Relaxed structures from a DFT study of the etch step (*O)3Ge(OH) + HF(g) → (*O)3GeF + H2O(g) (HF replacing OH; Ge in place of the reacting Si atom) on α-cristobalite SiO2(101) with 4.9 single silanols per nm²

They can include metastable forms, forms that only their symmetry keeps from distorting, and reference structures, such as a clean host or a free molecule. Many lattices were held, and may come from another functional. Learned potentials proposed many of the starting structures, and made any amorphous part.

A slab (1 F, 1 Ge, 15 H, 63 O and 31 Si atoms), relaxed in r2SCAN+rVV10 with the first 40 atoms held:
111
Lattice="12.8567 0 0 -2.0524 12.6918 0 0 0 22.5" pbc="T T F"
H 7.08 2.814 6
H 3.353 5.987 6
H -0.375 9.16 6
H 8.755 12.333 6
H 1.73 0.184 6.474
H 10.859 3.357 6.474
H 7.132 6.53 6.474
H 3.405 9.703 6.474
O 5.86 1.102 7.332
O 2.133 4.275 7.332
O 11.262 7.448 7.332
O 7.535 10.621 7.332
Si 6.589 2.542 7.355
Si 2.862 5.715 7.355
Si -0.866 8.888 7.355
Si 8.264 12.061 7.355
Si 2.254 0.295 7.843
O 9.267 0.518 7.774
Si 11.383 3.467 7.843
O 5.539 3.691 7.774
Si 7.656 6.64 7.843
O 1.812 6.864 7.774
Si 3.929 9.813 7.843
O 10.941 10.037 7.774
O 0 2.816 7.898
O 9.129 5.989 7.898
O 5.402 9.162 7.898
O 1.675 12.335 7.898
Si 5.232 0.017 8.345
O 2.383 1.84 8.29
Si 1.505 3.19 8.345
O 11.512 5.013 8.29
Si 10.634 6.363 8.345
O 7.785 8.186 8.29
Si 6.907 9.536 8.345
O 4.058 11.358 8.29
O 7.806 2.577 8.414
O 4.078 5.75 8.414
O 0.351 8.923 8.414
O 9.481 12.096 8.414
Si 9.107 1.719 8.851
O 10.409 2.675 8.865
Si 5.379 4.892 8.854
O 6.68 5.849 8.864
Si 1.65 8.066 8.852
O 2.955 9.02 8.868
Si 10.778 11.238 8.85
O -0.772 12.19 8.866
O 5.256 0.629 9.841
O 1.546 3.857 9.811
O 10.664 7.024 9.815
O 6.912 10.162 9.833
O 5.199 4.3 10.348
O 10.556 10.669 10.344
O 8.928 1.145 10.355
O 1.438 7.498 10.35
O 0.145 2.164 11.215
O 9.152 5.411 11.216
Si 4.54 0.422 11.269
Si 0.881 3.605 11.253
Si 9.98 6.802 11.254
O 5.519 8.472 11.291
Si 6.259 9.91 11.286
O 1.72 11.688 11.274
O 3.504 1.633 11.54
O -0.168 4.788 11.58
O 8.991 8.031 11.588
O 5.182 11.086 11.592
Si 9.471 1.423 11.86
Si 5.682 4.493 11.885
Si 1.93 7.678 11.883
Si 11.066 10.868 11.868
O -0.334 10.201 12.049
O 10.929 0.783 12.095
O 7.165 3.894 12.12
O 3.401 7.053 12.075
O 9.603 3.001 12.169
O -1.616 12.431 12.241
Si 8.7 4.331 12.343
O 5.777 6.052 12.279
O 2.046 9.24 12.297
Si 12.48 1.13 12.355
O 2.038 3.655 12.386
O 11.141 6.782 12.382
Si 4.938 7.427 12.398
O 7.426 9.996 12.403
Si 1.194 10.608 12.366
O 5.641 0.528 12.462
Si 3.331 2.74 12.719
Si -0.402 5.906 12.733
O 4.64 3.681 12.822
O 0.879 6.891 12.832
Si 8.747 9.128 12.759
Ge 5.048 12.339 12.783
O 8.446 0.719 12.899
O 10.015 10.13 12.851
O -0.147 1.815 13.816
O 8.929 4.988 13.816
O 1.368 11.315 13.827
O 5.037 8.062 13.882
O 2.957 1.997 14.121
O -0.767 5.175 14.143
H 0.762 1.775 14.15
H 9.838 4.948 14.151
H 5.912 8.249 14.242
O 8.414 8.394 14.169
H 3.394 1.157 14.308
H -0.378 4.308 14.31
H 8.757 7.504 14.311
F 4.849 11.633 14.329
H 1.847 10.824 14.5
